Relaxed structures from a DFT study of Au on Si's site at the Lomer edge dislocation in Si (Fd-3m)

They can include metastable forms and reference structures, such as a clean host or a free molecule. Learned potentials proposed many of the starting structures, and made any amorphous part.

The defect in the dipole's cell (AuSi559, charge -2, net moment 1 μB), relaxed in r2SCAN:
560
Lattice="19.118 -19.3038 -1.9265 19.1181 19.3038 1.9234 0 0 15.3992" pbc="T T T"
Si 29.312 -4.598 -0.092
Si 19.2 -17.247 -0.002
Si 21.215 -15.866 -0.001
Si 17.398 -15.83 0.006
Si 15.893 -11.683 -0.001
Si 19.631 -11.737 -0.001
Si 23.47 -11.733 -0.001
Si 12.126 -11.56 -0.001
Si 25.446 -10.369 -0.001
Si 10.194 -10.295 -0.001
Si 14.049 -10.296 -0.001
Si 17.782 -10.32 -0.001
Si 21.553 -10.342 -0.002
Si 8.272 -6.474 0
Si 12.114 -6.473 -0.001
Si 15.826 -6.31 -0.001
Si 19.533 -6.192 -0.002
Si 23.409 -6.155 -0.005
Si 27.365 -6.037 0.001
Si 31.259 -6.038 0.002
Si 10.193 -5.24 -0.001
Si 6.49 -5.024 0
Si 13.897 -5.024 -0.001
Si 17.578 -4.815 -0.002
Si 21.397 -4.803 -0.005
Si 25.299 -4.726 -0.023
Si 33.325 -4.728 -0.022
Si 9.002 -1.245 -0.001
Si 11.384 -1.245 0
Si 5.412 -0.764 0
Si 14.974 -0.763 -0.001
Si 1.544 -0.705 0
Si 18.844 -0.705 -0.001
Si 22.716 -0.658 -0.006
Si 35.908 -0.658 -0.007
Si 26.612 -0.54 -0.042
Si 32.013 -0.539 -0.041
Si 29.313 -3.128 1.846
Si 18.843 -18.593 1.922
Si 17.586 -14.479 1.929
Si 21.395 -14.496 1.924
Si 19.535 -13.101 1.927
Si 23.394 -13.135 1.924
Si 15.824 -12.995 1.924
Si 10.194 -9.014 1.924
Si 14.05 -9.011 1.924
Si 17.784 -8.983 1.924
Si 21.557 -8.949 1.922
Si 25.448 -8.94 1.929
Si 29.312 -8.923 1.922
Si 8.262 -7.749 1.925
Si 12.125 -7.749 1.924
Si 15.893 -7.623 1.924
Si 19.628 -7.561 1.923
Si 23.473 -7.563 1.919
Si 27.366 -7.488 1.916
Si 10.193 -3.993 1.924
Si 6.582 -3.722 1.925
Si 13.805 -3.722 1.924
Si 17.39 -3.458 1.923
Si 21.219 -3.432 1.92
Si 25.17 -3.339 1.91
Si 33.454 -3.34 1.91
Si 8.505 -2.479 1.924
Si 11.882 -2.479 1.925
Si 4.985 -2.099 1.925
Si 15.402 -2.098 1.923
Si 19.199 -2.052 1.922
Si 23.061 -2.016 1.917
Si 35.563 -2.017 1.915
Si 27.06 -1.885 1.885
Si 31.565 -1.886 1.885
Si 7.939 1.896 1.925
Si 12.447 1.896 1.925
Si 3.939 2.023 1.925
Si 16.448 2.023 1.924
Si 20.306 2.057 1.923
Si 24.086 2.111 1.928
Si 34.54 2.112 1.927
Si 27.624 2.467 1.907
Si 31 2.466 1.908
Si 10.193 3.112 1.925
Si 6.044 3.344 1.925
Si 14.342 3.343 1.925
Si 18.29 3.438 1.925
Si 22.109 3.473 1.931
Si 25.702 3.715 1.922
Si 32.922 3.715 1.921
Si 29.313 3.984 1.92
Si 8.258 7.486 1.925
Si 12.129 7.485 1.925
Si 16.035 7.569 1.925
Si 19.875 7.567 1.925
Si 23.612 7.621 1.923
Si 27.38 7.743 1.923
Si 10.194 8.93 1.923
Si 14.059 8.934 1.925
Si 17.952 8.96 1.924
Si 21.723 8.984 1.923
Si 25.457 9.008 1.924
Si 23.679 12.994 1.923
Si 16.098 13.147 1.922
Si 19.971 13.112 1.924
Si 18.108 14.5 1.921
Si 21.927 14.488 1.923
Si 19.194 -17.251 3.848
Si 21.211 -15.869 3.847
Si 17.386 -15.842 3.848
Si 15.893 -11.682 3.849
Si 19.635 -11.732 3.848
Si 12.125 -11.56 3.849
Si 10.194 -10.294 3.849
Si 14.048 -10.295 3.849
Si 17.782 -10.32 3.849
Si 21.555 -10.339 3.847
Si 8.272 -6.473 3.849
Si 12.115 -6.473 3.849
Si 15.827 -6.309 3.849
Si 19.534 -6.192 3.847
Si 23.403 -6.162 3.846
Si 27.355 -6.033 3.838
Si 31.269 -6.033 3.838
Si 10.193 -5.24 3.849
Si 6.489 -5.024 3.849
Si 13.898 -5.024 3.849
Si 17.58 -4.815 3.848
Si 21.398 -4.803 3.846
Si 25.294 -4.732 3.84
Si 33.33 -4.733 3.841
Si 29.312 -4.558 3.819
Si 9.002 -1.245 3.849
Si 11.385 -1.245 3.85
Si 5.408 -0.765 3.85
Si 14.978 -0.765 3.848
Si 1.536 -0.708 3.849
Si 18.852 -0.708 3.848
Si 22.727 -0.667 3.845
Si 35.897 -0.667 3.844
Si 26.671 -0.554 3.831
Si 31.954 -0.554 3.831
Si 7.544 0.544 3.849
Si 12.842 0.544 3.849
Si 3.601 0.668 3.849
Si 16.786 0.668 3.848
Si 20.662 0.711 3.847
Si 24.535 0.768 3.843
Si 34.091 0.768 3.842
Si 28.12 1.244 3.841
Si 30.504 1.243 3.842
Si 10.193 4.574 3.85
Si 6.17 4.742 3.85
Si 18.111 4.808 3.85
Si 25.61 5.019 3.846
Si 33.015 5.019 3.845
Si 29.313 5.23 3.845
Si 8.231 6.038 3.85
Si 12.155 6.038 3.85
Si 23.682 6.308 3.848
Si 27.393 6.468 3.848
Si 31.232 6.468 3.847
Si 21.722 10.321 3.848
Si 25.456 10.292 3.848
Si 17.949 10.352 3.849
Si 16.033 11.739 3.846
Si 19.877 11.742 3.848
Si 23.612 11.68 3.848
Si 12.139 11.815 3.843
Si 22.114 15.845 3.848
Si 18.286 15.872 3.846
Si 20.306 17.252 3.847
Si 23.468 -11.735 3.851
Si 25.444 -10.371 3.851
Si 14.217 4.741 3.85
Si 21.921 4.823 3.854
Si 16.11 6.168 3.851
Si 19.972 6.202 3.852
Si 14.058 10.364 3.855
Si 18.843 -18.593 5.774
Si 17.586 -14.479 5.768
Si 21.392 -14.5 5.772
Si 19.534 -13.102 5.769
Si 23.39 -13.141 5.772
Si 15.823 -12.996 5.773
Si 10.194 -9.014 5.774
Si 14.05 -9.01 5.774
Si 17.785 -8.983 5.774
Si 21.557 -8.95 5.773
Si 25.453 -8.93 5.773
Si 29.312 -8.92 5.773
Si 8.261 -7.749 5.774
Si 12.126 -7.748 5.774
Si 15.894 -7.623 5.774
Si 19.629 -7.56 5.773
Si 23.473 -7.562 5.773
Si 27.377 -7.471 5.772
Si 10.193 -3.993 5.774
Si 6.581 -3.722 5.774
Si 13.806 -3.722 5.774
Si 17.392 -3.459 5.773
Si 21.221 -3.434 5.773
Si 25.17 -3.342 5.772
Si 33.454 -3.342 5.773
Si 29.312 -3.115 5.772
Si 8.504 -2.479 5.774
Si 11.882 -2.479 5.774
Si 4.983 -2.099 5.775
Si 15.403 -2.098 5.773
Si 19.201 -2.052 5.773
Si 23.062 -2.018 5.773
Si 35.561 -2.018 5.772
Si 27.062 -1.888 5.772
Si 31.562 -1.889 5.773
Si 7.938 1.895 5.774
Si 12.449 1.895 5.774
Si 3.936 2.022 5.774
Si 16.452 2.022 5.774
Si 20.311 2.053 5.773
Si 24.108 2.094 5.773
Si 34.517 2.095 5.772
Si 27.625 2.471 5.772
Si 31 2.47 5.773
Si 10.193 3.111 5.774
Si 6.042 3.343 5.774
Si 14.344 3.342 5.774
Si 18.294 3.436 5.773
Si 22.12 3.461 5.773
Si 25.704 3.719 5.773
Si 32.92 3.719 5.772
Si 29.313 3.987 5.772
Si 8.258 7.486 5.775
Si 12.129 7.486 5.775
Si 16.037 7.568 5.777
Si 19.873 7.57 5.774
Si 23.613 7.622 5.773
Si 27.381 7.743 5.773
Si 10.193 8.932 5.773
Si 14.06 8.932 5.777
Si 17.951 8.962 5.774
Si 21.723 8.984 5.773
Si 25.457 9.008 5.773
Si 23.678 12.994 5.773
Si 16.103 13.141 5.772
Si 19.971 13.111 5.773
Si 18.107 14.5 5.772
Si 21.925 14.488 5.773
Si 19.199 -17.249 7.699
Si 21.213 -15.868 7.698
Si 17.398 -15.83 7.69
Si 15.893 -11.683 7.699
Si 19.631 -11.737 7.697
Si 23.468 -11.736 7.693
Si 12.126 -11.56 7.699
Si 25.444 -10.372 7.694
Si 10.194 -10.295 7.699
Si 14.049 -10.296 7.698
Si 17.782 -10.32 7.698
Si 21.553 -10.343 7.697
Si 8.272 -6.473 7.699
Si 12.115 -6.473 7.699
Si 15.827 -6.31 7.699
Si 19.534 -6.192 7.698
Si 23.404 -6.161 7.7
Si 27.355 -6.032 7.707
Si 31.269 -6.033 7.707
Si 10.193 -5.24 7.699
Si 6.489 -5.024 7.699
Si 13.898 -5.024 7.699
Si 17.58 -4.815 7.698
Si 21.398 -4.803 7.7
Si 25.294 -4.732 7.704
Si 33.33 -4.733 7.705
Si 29.312 -4.558 7.726
Si 9.002 -1.245 7.699
Si 11.385 -1.245 7.699
Si 5.408 -0.765 7.699
Si 14.978 -0.765 7.698
Si 1.536 -0.708 7.7
Si 18.852 -0.708 7.699
Si 22.728 -0.668 7.701
Si 35.897 -0.667 7.7
Si 26.672 -0.554 7.714
Si 31.954 -0.554 7.714
Si 7.544 0.544 7.699
Si 12.842 0.544 7.699
Si 3.601 0.668 7.7
Si 16.786 0.668 7.699
Si 20.662 0.711 7.699
Si 24.535 0.767 7.703
Si 34.09 0.768 7.701
Si 28.12 1.244 7.703
Si 30.504 1.243 7.704
Si 10.193 4.573 7.699
Si 6.169 4.741 7.698
Si 14.217 4.74 7.699
Si 18.113 4.806 7.698
Si 21.922 4.823 7.693
Si 25.61 5.018 7.7
Si 33.014 5.018 7.699
Si 29.313 5.23 7.7
Si 8.231 6.037 7.699
Si 12.155 6.036 7.699
Si 16.113 6.163 7.699
Si 19.972 6.201 7.695
Si 23.682 6.308 7.697
Si 27.393 6.468 7.697
Si 31.232 6.468 7.697
Si 21.721 10.321 7.698
Si 25.455 10.293 7.698
Si 14.053 10.373 7.699
Si 17.949 10.352 7.699
Si 16.033 11.74 7.699
Si 19.876 11.743 7.699
Si 23.612 11.681 7.698
Si 12.129 11.832 7.699
Si 22.113 15.844 7.698
Si 18.284 15.87 7.699
Si 20.303 17.252 7.698
Si 18.85 -18.592 9.624
Si 17.584 -14.482 9.622
Si 21.396 -14.496 9.622
Si 19.533 -13.104 9.622
Si 23.395 -13.135 9.621
Si 15.824 -12.996 9.624
Si 10.194 -9.014 9.624
Si 14.05 -9.011 9.623
Si 17.784 -8.984 9.623
Si 21.556 -8.951 9.622
Si 25.448 -8.94 9.616
Si 29.312 -8.923 9.623
Si 8.262 -7.749 9.624
Si 12.125 -7.749 9.623
Si 15.893 -7.624 9.623
Si 19.628 -7.561 9.623
Si 23.473 -7.564 9.626
Si 27.366 -7.489 9.628
Si 10.193 -3.994 9.624
Si 6.582 -3.722 9.624
Si 13.805 -3.722 9.623
Si 17.39 -3.458 9.623
Si 21.219 -3.432 9.625
Si 25.17 -3.339 9.635
Si 33.455 -3.34 9.635
Si 8.504 -2.479 9.623
Si 11.882 -2.48 9.624
Si 4.985 -2.099 9.625
Si 15.402 -2.098 9.623
Si 19.199 -2.052 9.625
Si 23.061 -2.017 9.629
Si 35.563 -2.017 9.628
Si 7.939 1.895 9.623
Si 12.447 1.895 9.623
Si 3.939 2.023 9.624
Si 16.448 2.023 9.623
Si 20.307 2.056 9.623
Si 24.086 2.111 9.619
Si 34.54 2.112 9.617
Si 27.625 2.467 9.637
Si 31 2.466 9.638
Si 10.193 3.111 9.623
Si 6.044 3.343 9.623
Si 14.342 3.342 9.624
Si 18.291 3.436 9.623
Si 22.109 3.472 9.616
Si 25.702 3.716 9.623
Si 32.922 3.715 9.623
Si 29.313 3.984 9.625
Si 8.257 7.486 9.623
Si 12.13 7.485 9.622
Si 16.037 7.567 9.621
Si 19.875 7.566 9.622
Si 23.612 7.621 9.623
Si 27.38 7.743 9.622
Si 10.193 8.932 9.625
Si 14.061 8.932 9.621
Si 17.953 8.959 9.623
Si 21.724 8.984 9.623
Si 25.457 9.007 9.622
Si 23.678 12.994 9.623
Si 16.103 13.141 9.626
Si 19.971 13.111 9.624
Si 18.107 14.5 9.625
Si 21.925 14.488 9.624
Si 29.313 -3.128 9.699
Si 27.059 -1.885 9.66
Si 31.565 -1.886 9.66
Si 19.201 -17.247 11.548
Si 21.216 -15.866 11.547
Si 17.393 -15.836 11.548
Si 15.894 -11.682 11.548
Si 19.632 -11.737 11.547
Si 23.47 -11.733 11.546
Si 12.126 -11.56 11.548
Si 25.446 -10.369 11.546
Si 10.194 -10.296 11.549
Si 14.049 -10.296 11.548
Si 17.783 -10.32 11.548
Si 21.553 -10.342 11.547
Si 8.272 -6.474 11.549
Si 12.115 -6.474 11.548
Si 15.826 -6.31 11.548
Si 19.533 -6.192 11.547
Si 23.408 -6.156 11.549
Si 27.365 -6.037 11.544
Si 31.259 -6.037 11.545
Si 10.193 -5.24 11.549
Si 6.49 -5.024 11.549
Si 13.897 -5.024 11.548
Si 17.578 -4.815 11.548
Si 9.002 -1.245 11.548
Si 11.384 -1.246 11.549
Si 5.412 -0.764 11.549
Si 14.974 -0.764 11.548
Si 1.543 -0.705 11.549
Si 18.844 -0.705 11.548
Si 7.546 0.545 11.549
Si 12.84 0.545 11.548
Si 3.606 0.669 11.549
Si 16.781 0.669 11.548
Si 20.654 0.712 11.548
Si 24.515 0.787 11.535
Si 34.11 0.788 11.533
Si 10.193 4.574 11.548
Si 6.17 4.742 11.548
Si 14.216 4.741 11.548
Si 18.11 4.808 11.548
Si 21.922 4.821 11.547
Si 25.609 5.017 11.549
Si 33.015 5.017 11.549
Si 29.313 5.233 11.548
Si 8.231 6.038 11.548
Si 12.155 6.037 11.548
Si 16.11 6.168 11.548
Si 19.973 6.2 11.548
Si 23.682 6.307 11.548
Si 27.392 6.468 11.547
Si 31.233 6.468 11.547
Si 21.721 10.32 11.548
Si 25.456 10.292 11.547
Si 14.058 10.364 11.543
Si 17.95 10.351 11.549
Si 19.877 11.742 11.549
Si 23.612 11.68 11.547
Si 22.114 15.845 11.549
Si 20.305 17.252 11.549
Si 21.397 -4.804 11.551
Si 25.298 -4.727 11.567
Si 33.325 -4.728 11.567
Si 29.311 -4.599 11.636
Si 22.716 -0.658 11.552
Si 35.908 -0.659 11.551
Si 26.612 -0.539 11.586
Si 32.013 -0.54 11.586
Si 28.118 1.216 11.553
Si 30.507 1.215 11.554
Si 16.033 11.738 11.552
Si 12.139 11.815 11.555
Si 18.286 15.872 11.551
Si 18.851 -18.591 13.472
Si 17.584 -14.482 13.473
Si 21.396 -14.495 13.472
Si 19.533 -13.103 13.473
Si 23.395 -13.135 13.472
Si 15.824 -12.996 13.473
Si 10.194 -9.014 13.473
Si 14.05 -9.011 13.473
Si 17.784 -8.983 13.473
Si 21.556 -8.951 13.472
Si 25.452 -8.935 13.472
Si 29.312 -8.922 13.472
Si 8.262 -7.749 13.474
Si 12.125 -7.749 13.473
Si 15.893 -7.623 13.473
Si 19.628 -7.561 13.473
Si 23.473 -7.564 13.472
Si 27.37 -7.482 13.472
Si 10.193 -3.994 13.474
Si 6.586 -3.723 13.474
Si 13.802 -3.723 13.473
Si 17.38 -3.458 13.472
Si 21.197 -3.427 13.472
Si 25.149 -3.29 13.471
Si 33.477 -3.293 13.473
Au 29.314 -2.959 13.472
Si 8.506 -2.479 13.473
Si 11.88 -2.48 13.474
Si 4.991 -2.099 13.474
Si 15.395 -2.098 13.473
Si 19.184 -2.051 13.473
Si 23.036 -2.023 13.472
Si 35.587 -2.024 13.472
Si 27.054 -1.894 13.471
Si 31.571 -1.895 13.473
Si 7.939 1.896 13.474
Si 12.447 1.896 13.473
Si 3.94 2.023 13.474
Si 16.447 2.024 13.473
Si 20.305 2.057 13.473
Si 24.091 2.105 13.473
Si 34.534 2.105 13.472
Si 27.63 2.466 13.472
Si 30.995 2.465 13.472
Si 10.193 3.112 13.474
Si 6.044 3.344 13.473
Si 14.342 3.343 13.474
Si 18.289 3.438 13.473
Si 22.113 3.467 13.473
Si 25.705 3.712 13.472
Si 32.919 3.712 13.472
Si 29.313 3.987 13.472
Si 8.258 7.486 13.473
Si 12.129 7.485 13.473
Si 16.035 7.569 13.473
Si 19.874 7.567 13.473
Si 23.612 7.621 13.472
Si 27.38 7.743 13.472
Si 10.194 8.93 13.475
Si 14.059 8.934 13.473
Si 17.952 8.96 13.474
Si 21.723 8.984 13.473
Si 25.457 9.007 13.473
Si 23.679 12.994 13.472
Si 16.098 13.147 13.476
Si 19.971 13.111 13.473
Si 18.108 14.5 13.477
Si 21.927 14.488 13.474
Si 7.546 0.545 15.399
Si 12.84 0.545 15.399
Si 3.606 0.67 15.4
Si 16.781 0.67 15.398
Si 20.654 0.713 15.398
Si 24.515 0.787 15.41
Si 34.11 0.788 15.41
Si 28.117 1.215 15.391
Si 30.507 1.215 15.391
Si 10.193 4.574 15.399
Si 6.17 4.742 15.399
Si 14.216 4.741 15.399
Si 18.11 4.809 15.398
Si 21.922 4.821 15.399
Si 25.609 5.017 15.396
Si 33.015 5.017 15.395
Si 29.313 5.233 15.396
Si 8.231 6.038 15.399
Si 12.155 6.037 15.399
Si 16.11 6.168 15.399
Si 19.973 6.2 15.399
Si 23.682 6.307 15.397
Si 27.392 6.468 15.398
Si 31.233 6.468 15.397
Si 21.721 10.321 15.398
Si 25.455 10.292 15.398
Si 14.054 10.368 15.399
Si 17.949 10.352 15.399
Si 16.033 11.739 15.399
Si 19.876 11.742 15.398
Si 23.612 11.68 15.398
Si 12.136 11.821 15.399
Si 22.125 15.845 15.398
Si 18.308 15.877 15.398
Si 20.321 17.252 15.398
